Relaxed crystal structures

ScP (F-43m), relaxed in r2SCAN+rVV10:
{"group": "F-43m", "cell": {"a": 5.907}, "sites": [["Sc", "4a", 0, 0, 0], ["P", "4c", 0.25, 0.25, 0.25]]}

ZnP2 (P41212), relaxed in r2SCAN+rVV10:
{"group": "P4_12_12", "cell": {"a": 5.041, "c": 18.372}, "sites": [["Zn", "8b", 0.1539, 0.6367, 0.0507], ["P", "8b", -0.0079, 0.9816, 0.126], ["P", "8b", 0.8194, 0.3029, 0.0588]]}

CdP2 (P41212), relaxed in r2SCAN+rVV10:
{"group": "P4_12_12", "cell": {"a": 5.29, "c": 19.787}, "sites": [["Cd", "8b", 0.1516, 0.625, 0.0481], ["P", "8b", 0.9783, 0.9787, 0.126], ["P", "8b", 0.8073, 0.2839, 0.0651]]}

CdZnP4 (C2221), relaxed in r2SCAN+rVV10:
{"group": "C222_1", "cell": {"a": 7.278, "b": 7.289, "c": 19.177}, "sites": [["Cd", "8c", 0.3947, 0.2388, 0.0487], ["Zn", "8c", 0.2407, 0.8918, 0.2011], ["P", "8c", 0.9863, 0.9974, 0.133], ["P", "8c", 0.0475, 0.239, 0.069], ["P", "8c", 0.4965, 0.9807, 0.131], ["P", "8c", 0.7417, 0.0588, 0.1943]]}

CdZn3P8 (C2), relaxed in r2SCAN+rVV10:
{"group": "C2", "cell": {"a": 7.204, "b": 7.198, "c": 18.791, "beta": 90.21}, "sites": [["Cd", "4c", 0.2395, 0.3947, 0.0492], ["Zn", "4c", 0.8935, 0.2405, 0.2075], ["Zn", "4c", 0.8934, 0.7583, 0.307], ["Zn", "4c", 0.2407, 0.6042, 0.4503], ["P", "4c", 0.9969, 0.9867, 0.137], ["P", "4c", 0.2398, 0.0451, 0.0714], ["P", "4c", 0.9835, 0.4948, 0.135], ["P", "4c", 0.0589, 0.7413, 0.2001], ["P", "4c", 0.9947, 0.0134, 0.3777], ["P", "4c", 0.2412, 0.9369, 0.4429], ["P", "4c", 0.9848, 0.5037, 0.3797], ["P", "4c", 0.0609, 0.2576, 0.3145]]}

BeCdZn2P8 (C2), relaxed in r2SCAN+rVV10:
{"group": "C2", "cell": {"a": 7.091, "b": 7.105, "c": 18.548, "beta": 90.31}, "sites": [["Cd", "4c", 0.24, 0.3947, 0.049], ["Zn", "4c", 0.8946, 0.2414, 0.2132], ["Zn", "4c", 0.8946, 0.756, 0.3139], ["Be", "4c", 0.2423, 0.5974, 0.4517], ["P", "4c", 0.9949, 0.9879, 0.1403], ["P", "4c", 0.2402, 0.0424, 0.0736], ["P", "4c", 0.9866, 0.4935, 0.1385], ["P", "4c", 0.0576, 0.7417, 0.2049], ["P", "4c", 0.9879, 0.0127, 0.3872], ["P", "4c", 0.2426, 0.9232, 0.4525], ["P", "4c", 0.9912, 0.5034, 0.3889], ["P", "4c", 0.061, 0.2556, 0.322]]}

CdZn7P16 (C2), relaxed in r2SCAN+rVV10:
{"group": "C2", "cell": {"a": 7.164, "b": 7.162, "c": 37.177, "beta": 90.1}, "sites": [["Cd", "4c", 0.2396, 0.3951, 0.0248], ["Zn", "4c", 0.8927, 0.2412, 0.1055], ["Zn", "4c", 0.8922, 0.7583, 0.1557], ["Zn", "4c", 0.2389, 0.6044, 0.2287], ["Zn", "4c", 0.7567, 0.6044, 0.2789], ["Zn", "4c", 0.1036, 0.7583, 0.3518], ["Zn", "4c", 0.104, 0.241, 0.402], ["Zn", "4c", 0.7584, 0.3948, 0.4749], ["P", "4c", 0.9956, 0.9876, 0.0695], ["P", "4c", 0.2396, 0.0443, 0.0363], ["P", "4c", 0.9839, 0.4946, 0.0686], ["P", "4c", 0.0573, 0.7418, 0.1016], ["P", "4c", 0.9925, 0.013, 0.1918], ["P", "4c", 0.2393, 0.9378, 0.2248], ["P", "4c", 0.9837, 0.5044, 0.1927], ["P", "4c", 0.0589, 0.2577, 0.1597], ["P", "4c", 0.0031, 0.0132, 0.3159], ["P", "4c", 0.7563, 0.9378, 0.2828], ["P", "4c", 0.0119, 0.5044, 0.3148], ["P", "4c", 0.9369, 0.2579, 0.3479], ["P", "4c", 0.0042, 0.9861, 0.4379], ["P", "4c", 0.758, 0.0615, 0.471], ["P", "4c", 0.013, 0.4949, 0.439], ["P", "4c", 0.9374, 0.7414, 0.4059]]}

CdZn7P16 (C2), relaxed in r2SCAN:
{"group": "C2", "cell": {"a": 7.192, "b": 7.189, "c": 37.29, "beta": 90.1}, "sites": [["Cd", "4c", 0.2397, 0.3957, 0.0249], ["Zn", "4c", 0.8937, 0.2412, 0.1053], ["Zn", "4c", 0.893, 0.7583, 0.1558], ["Zn", "4c", 0.2392, 0.6039, 0.2286], ["Zn", "4c", 0.7567, 0.6039, 0.2789], ["Zn", "4c", 0.1031, 0.7583, 0.3517], ["Zn", "4c", 0.1035, 0.2412, 0.4021], ["Zn", "4c", 0.7583, 0.3955, 0.4748], ["P", "4c", 0.9966, 0.9873, 0.0695], ["P", "4c", 0.2401, 0.0448, 0.0363], ["P", "4c", 0.9835, 0.4954, 0.0686], ["P", "4c", 0.0577, 0.742, 0.1015], ["P", "4c", 0.9934, 0.0134, 0.1917], ["P", "4c", 0.2398, 0.9378, 0.2247], ["P", "4c", 0.9836, 0.5038, 0.1927], ["P", "4c", 0.0591, 0.2576, 0.1597], ["P", "4c", 0.0025, 0.0135, 0.3158], ["P", "4c", 0.7561, 0.9378, 0.2828], ["P", "4c", 0.0122, 0.5038, 0.3148], ["P", "4c", 0.9368, 0.2577, 0.3478], ["P", "4c", 0.0035, 0.986, 0.4379], ["P", "4c", 0.7577, 0.0616, 0.4709], ["P", "4c", 0.0132, 0.4957, 0.4389], ["P", "4c", 0.9373, 0.7418, 0.4059]]}

CdZn7P16 (Pc), relaxed in r2SCAN+rVV10:
{"group": "Pn", "cell": {"a": 5.12, "b": 37.23, "c": 5.005, "beta": 90.02}, "sites": [["Cd", "2a", 0.5994, 0.0248, 0.7544], ["Zn", "2a", 0.4022, 0.1054, 0.2568], ["Zn", "2a", 0.9015, 0.1558, 0.7585], ["Zn", "2a", 0.0959, 0.2287, 0.2586], ["Zn", "2a", 0.5958, 0.2789, 0.7585], ["Zn", "2a", 0.4012, 0.3518, 0.2586], ["Zn", "2a", 0.9012, 0.402, 0.7586], ["Zn", "2a", 0.0959, 0.4749, 0.2585], ["P", "2a", 0.9475, 0.0363, 0.1079], ["P", "2a", 0.2419, 0.068, 0.9124], ["P", "2a", 0.7605, 0.07, 0.408], ["P", "2a", 0.068, 0.1016, 0.5932], ["P", "2a", 0.5691, 0.1597, 0.0927], ["P", "2a", 0.2572, 0.1913, 0.9141], ["P", "2a", 0.7401, 0.1932, 0.4142], ["P", "2a", 0.4283, 0.2248, 0.5927], ["P", "2a", 0.9283, 0.2828, 0.0926], ["P", "2a", 0.24, 0.3144, 0.9141], ["P", "2a", 0.7571, 0.3163, 0.414], ["P", "2a", 0.0688, 0.3479, 0.5927], ["P", "2a", 0.5688, 0.4059, 0.0927], ["P", "2a", 0.2571, 0.4375, 0.914], ["P", "2a", 0.74, 0.4394, 0.4141], ["P", "2a", 0.4283, 0.471, 0.5926]]}
